Relaxed point defects in HgMoO4 (C2/c)

Each is one defect in a periodic cell, named by the atoms that it adds and removes. Nearby atoms may have rearranged, and its site needn't be the most stable one. Unless it was free, the lattice is the bulk crystal's, which may come from another functional.

One O vacancy (Hg12Mo12O47), relaxed in r2SCAN+U:
71
Lattice="3.8543 0 -9.5376 5.6471 9.183 0.034 0 -18.366 0" pbc="T T T"
O 4.909 -11.622 -9.42
O 8.343 -6.887 -9.437
O 4.882 -5.544 -9.393
O 8.152 -0.821 -9.405
Hg 6.068 1.303 -9.394
O 8.1 5.268 -9.419
Mo 9.024 -1.867 -8.359
Mo 8.961 4.206 -8.365
Mo 8.998 -7.957 -8.283
O 7.468 -8.589 -7.376
O 4.177 -3.903 -7.36
O 4.218 -9.993 -7.318
O 7.495 -2.505 -7.33
O 7.468 3.605 -7.277
O 4.213 -16.111 -7.244
Hg 5.664 -7.633 -7.208
Hg 5.723 -1.528 -7.166
Hg 5.706 -13.766 -7.146
O 7.215 7.01 -7.073
O 3.931 -12.78 -7.021
O 3.91 -6.648 -6.996
O 7.208 -5.292 -7.041
O 3.948 -0.522 -7.035
O 7.211 0.801 -6.971
Mo 8.044 -4.227 -5.976
Mo 8.07 8.025 -5.972
Mo 8.048 1.885 -5.937
O 6.52 -9.735 -4.985
O 6.516 -3.604 -4.959
O 3.239 -2.237 -4.953
O 3.239 -14.466 -4.943
Hg 4.739 -10.718 -4.853
O 3.295 -8.334 -4.917
O 6.539 2.476 -4.891
Hg 4.742 -4.593 -4.789
O 2.951 0.563 -4.673
Hg 4.762 1.506 -4.724
O 2.965 -11.692 -4.649
O 6.206 -6.961 -4.641
O 2.967 -5.566 -4.591
O 6.25 -0.836 -4.614
O 6.194 5.217 -4.583
Mo 1.463 -11.08 -3.599
Mo 7.073 -8.02 -3.599
Mo 1.443 -4.987 -3.55
O 2.274 -16.176 -2.554
O 2.335 -10.045 -2.527
O 5.539 -8.64 -2.546
O 2.266 -3.876 -2.519
O 5.569 -2.493 -2.546
O 5.533 3.572 -2.503
Hg 3.746 -13.831 -2.388
Hg 3.73 -7.649 -2.404
Hg 3.794 -1.503 -2.393
O 1.991 -12.802 -2.284
O 1.964 -0.59 -2.345
O 5.227 6.871 -2.271
O 1.965 -6.661 -2.22
O 5.28 -5.289 -2.236
O 5.248 0.795 -2.249
Mo 6.081 7.996 -1.309
Mo 6.116 -4.201 -1.196
Mo 6.007 1.882 -1.136
O 4.749 -9.62 -0.154
O 4.592 -3.584 -0.171
O 1.344 -2.097 -0.198
O 1.345 -14.39 -0.147
O 1.34 -8.322 -0.15
O 4.57 2.441 -0.12
Hg 2.855 -10.596 -0.007
Hg 2.796 -4.557 -0.017
